Relaxed surfaces of SnSbLa2 (R-3m)

Miller indices refer to the conventional cell with roughly a = 4.6 Å, c = 22.7 Å. A slab's termination, or an adsorbate's site, needn't be the most stable one. Unless it was free, the lattice is the bulk crystal's, which may come from another functional.

A (1 0 -1 10) slab (14 La, 7 Sb and 7 Sn atoms), relaxed in r2SCAN+rVV10:
28
Lattice="4.4999 0 0 0 15.2385 0 0 0 29.791" pbc="T T F"
La 0 2.272 8.397
Sb 2.25 0.257 8.819
Sn 0 9.173 8.924
La 0 13.374 9.851
Sn 2.25 10.817 10
La 2.25 6.771 10.072
Sb 0 4.393 10.689
La 2.25 2.084 11.891
La 0 9.519 12.198
Sn 0 15.04 12.609
Sb 2.25 7.503 13.114
La 2.25 13.013 13.751
La 0 5.417 14.029
Sn 2.25 3.322 14.896
Sb 0 10.941 14.896
La 0 1.227 15.762
La 2.25 8.87 16.04
Sb 2.25 14.379 16.677
Sn 0 6.842 17.182
La 0 12.364 17.593
La 2.25 4.56 17.9
Sb 0 2.251 19.102
La 2.25 15.111 19.719
Sn 2.25 11.066 19.791
La 0 8.508 19.94
Sn 0 12.71 20.867
Sb 2.25 6.387 20.972
La 0 4.372 21.394

A (1 1 -2 12) slab (14 La, 7 Sb and 7 Sn atoms), relaxed in r2SCAN+rVV10:
28
Lattice="7.794 0 0 2.598 12.0194 0 0 0 24.6852" pbc="T T F"
Sb 1.359 1.017 7.858
La 8.055 3.902 7.907
La 5.213 10.32 8.084
Sn 5.256 5.257 8.151
Sn 2.626 5.556 9.213
La 3.873 2.37 9.443
Sb 7.762 11.347 9.353
La 9.019 8.436 9.553
Sn 6.516 3.782 10.683
Sb 3.85 9.701 10.771
La 7.764 0.692 10.851
La 5.13 6.737 11.026
Sn 2.598 1.911 12.343
La 1.353 4.899 12.287
Sb 7.794 7.921 12.343
La 6.441 10.943 12.398
La 2.664 9.105 13.659
La 5.226 3.13 13.834
Sb 3.944 6.141 13.914
Sn 6.474 0.041 14.002
La 6.569 7.406 15.133
La 1.323 1.452 15.242
Sb 7.826 4.495 15.332
Sn 5.168 10.286 15.472
Sn 2.538 10.585 16.535
La 2.581 5.522 16.601
Sb 3.837 2.806 16.827
La 7.533 11.94 16.778

A (10-17) slab (24 La, 12 Sb and 12 Sn atoms), relaxed in r2SCAN+rVV10:
48
Lattice="8.9997 0 0 -2.2499 12.0894 0 0 0 31.0486" pbc="T T F"
Sn -0.026 1.624 8.318
La -0.08 9.399 8.86
La 4.584 9.408 8.853
Sb 6.743 7.226 9.045
Sb 2.259 7.332 9.004
La 0.022 4.911 9.715
La 4.482 4.912 9.772
Sn 2.231 2.471 10.068
Sn 6.773 2.508 10.113
La 4.504 0.43 11.29
La 0.001 0.362 11.395
Sb 0.03 10.24 11.795
Sb 4.473 10.24 11.791
La 2.251 7.934 12.357
La 6.75 7.946 12.387
Sn -0.006 5.648 12.829
Sn 4.505 5.633 12.834
La 2.238 3.424 13.517
La 6.761 3.43 13.557
Sb 4.498 1.234 14.319
Sb 0 1.242 14.408
La 0.005 11.08 15.018
La 4.495 11.083 15.013
Sn 2.255 8.788 15.525
Sn 6.744 8.799 15.523
La -0.005 6.507 16.031
La 4.505 6.503 16.036
Sb 2.25 4.256 16.64
Sb 6.752 4.263 16.73
La 0.012 2.073 17.531
La 4.489 2.067 17.491
Sn 0.006 11.939 18.219
Sn 4.495 11.953 18.215
La 2.25 9.641 18.662
La 6.749 9.653 18.691
Sb -0.03 7.347 19.254
Sb 4.527 7.346 19.258
La 2.249 5.135 19.654
La 6.746 5.067 19.759
Sn 4.476 2.99 20.935
Sn 0.018 3.026 20.981
La 2.228 0.586 21.334
La 6.768 0.586 21.277
Sb 6.741 10.254 22.045
Sb 2.256 10.361 22.004
La 0.08 8.187 22.189
La 4.416 8.178 22.196
Sn 2.276 3.873 22.73
